Relaxed structures: CsNa2H3

Films of CsNa2H3 were cut with (010) or (100) faces. Each has the bulk's composition, and bare surfaces. Indices refer to the conventional cell of the ordered crystal (Immm). The in-plane lattice was held at the bulk's, and all atoms relaxed.

The (010) surface of CsNa2H3 (Immm), 9.5 Å film, relaxed in HSE06 (our DFT code):
24
Lattice="4.1942 0 0 0 11.9192 0 0 0 20.12" pbc="T T F"
H 0 3.371 6.447
H 0 8.548 6.447
Na 2.097 2.16 6.548
Cs 2.097 5.96 6.512
Na 2.097 9.759 6.548
H 2.097 0 6.713
H 0 5.96 8.758
Cs 0 0 8.907
H 2.097 2.679 8.883
Na 0 3.683 8.85
Na 0 8.237 8.85
H 2.097 9.24 8.883
H 0 3.28 11.237
Cs 2.097 5.96 11.213
H 0 8.639 11.237
Na 2.097 2.277 11.269
Na 2.097 9.642 11.269
H 2.097 0 11.362
H 0 5.96 13.407
Cs 0 0 13.608
Na 0 3.799 13.572
Na 0 8.12 13.572
H 2.097 2.589 13.673
H 2.097 9.331 13.673

The (010) surface of CsNa2H3 (Immm), 9.5 Å film, relaxed in PBEsol (Quantum ESPRESSO):
24
Lattice="4.0843 0 0 0 11.8156 0 0 0 20.12" pbc="T T F"
Na 2.042 2.145 6.526
H 0 3.386 6.451
Cs 2.042 5.908 6.524
H 0 8.43 6.451
Na 2.042 9.671 6.526
H 2.042 0 6.721
H 0 5.908 8.748
Cs 0 0 8.917
H 2.042 2.591 8.883
Na 0 3.651 8.851
Na 0 8.165 8.851
H 2.042 9.224 8.883
H 0 3.316 11.237
Cs 2.042 5.908 11.203
H 0 8.499 11.237
Na 2.042 2.257 11.269
Na 2.042 9.559 11.269
H 2.042 0 11.372
H 0 5.908 13.399
Cs 0 0 13.595
Na 0 3.763 13.594
Na 0 8.053 13.594
H 2.042 2.522 13.669
H 2.042 9.293 13.669

The (010) surface of CsNa2H3 (Immm), 9.5 Å film, relaxed in r2SCAN (our DFT code):
24
Lattice="4.2114 0 0 0 11.8049 0 0 0 20.12" pbc="T T F"
H 0 3.326 6.466
Cs 2.106 5.902 6.542
H 0 8.479 6.466
Na 2.106 2.148 6.555
Na 2.106 9.657 6.555
H 2.106 0 6.719
H 0 5.902 8.779
Cs 0 0 8.913
H 2.106 2.688 8.885
Na 0 3.646 8.86
Na 0 8.159 8.86
H 2.106 9.117 8.885
H 0 3.214 11.235
Cs 2.106 5.902 11.207
H 0 8.591 11.235
H 2.106 0 11.341
Na 2.106 2.257 11.26
Na 2.106 9.548 11.26
H 0 5.902 13.401
Cs 0 0 13.578
Na 0 3.755 13.565
Na 0 8.05 13.565
H 2.106 2.576 13.654
H 2.106 9.229 13.654

The (100) surface of CsNa2H3 (Immm), 8.2 Å film, relaxed in HSE06 (our DFT code):
24
Lattice="11.9192 0 0 0 4.7504 0 0 0 19.1269" pbc="T T F"
H 3.041 0 6.306
H 8.879 0 6.306
Na 2.164 2.375 6.43
Na 9.755 2.375 6.43
Cs 5.96 2.375 6.518
H 0 2.375 6.684
H 5.96 0 8.447
Cs 0 0 8.465
Na 3.708 0 8.505
Na 8.211 0 8.505
H 3.308 2.375 8.513
H 8.611 2.375 8.513
H 2.651 0 10.613
H 9.268 0 10.613
Na 2.252 2.375 10.622
Na 9.667 2.375 10.622
H 0 2.375 10.68
Cs 5.96 2.375 10.662
H 5.96 0 12.443
Cs 0 0 12.609
Na 3.795 0 12.697
Na 8.124 0 12.697
H 2.919 2.375 12.821
H 9 2.375 12.821

The (100) surface of CsNa2H3 (Immm), 8.2 Å film, relaxed in PBEsol (Quantum ESPRESSO):
24
Lattice="11.8156 0 0 0 4.7474 0 0 0 19.1269" pbc="T T F"
H 2.98 0 6.37
H 8.836 0 6.37
Na 2.151 2.374 6.476
Na 9.665 2.374 6.476
Cs 5.908 2.374 6.618
H 0 2.374 6.775
Cs 0 0 8.487
Na 3.679 0 8.536
H 5.908 0 8.47
Na 8.137 0 8.536
H 3.355 2.374 8.537
H 8.46 2.374 8.537
H 2.552 0 10.59
H 9.263 0 10.59
Na 2.229 2.374 10.59
Cs 5.908 2.374 10.64
Na 9.586 2.374 10.59
H 0 2.374 10.657
H 5.908 0 12.352
Cs 0 0 12.508
Na 3.757 0 12.651
Na 8.059 0 12.651
H 2.928 2.374 12.756
H 8.888 2.374 12.756

The (100) surface of CsNa2H3 (Immm), 8.2 Å film, relaxed in r2SCAN (our DFT code):
24
Lattice="11.8049 0 0 0 4.7257 0 0 0 19.1269" pbc="T T F"
H 3.06 0 6.276
H 8.745 0 6.276
Na 2.154 2.363 6.391
Na 9.651 2.363 6.391
Cs 5.902 2.363 6.491
H 0 2.363 6.638
Cs 0 0 8.473
Na 3.667 0 8.497
H 5.902 0 8.459
Na 8.138 0 8.497
H 3.227 2.363 8.499
H 8.578 2.363 8.499
H 2.676 0 10.628
H 9.129 0 10.628
Na 2.236 2.363 10.63
Na 9.569 2.363 10.63
H 0 2.363 10.667
Cs 5.902 2.363 10.654
H 5.902 0 12.489
Cs 0 0 12.636
Na 3.749 0 12.736
Na 8.056 0 12.736
H 2.843 2.363 12.851
H 8.962 2.363 12.851
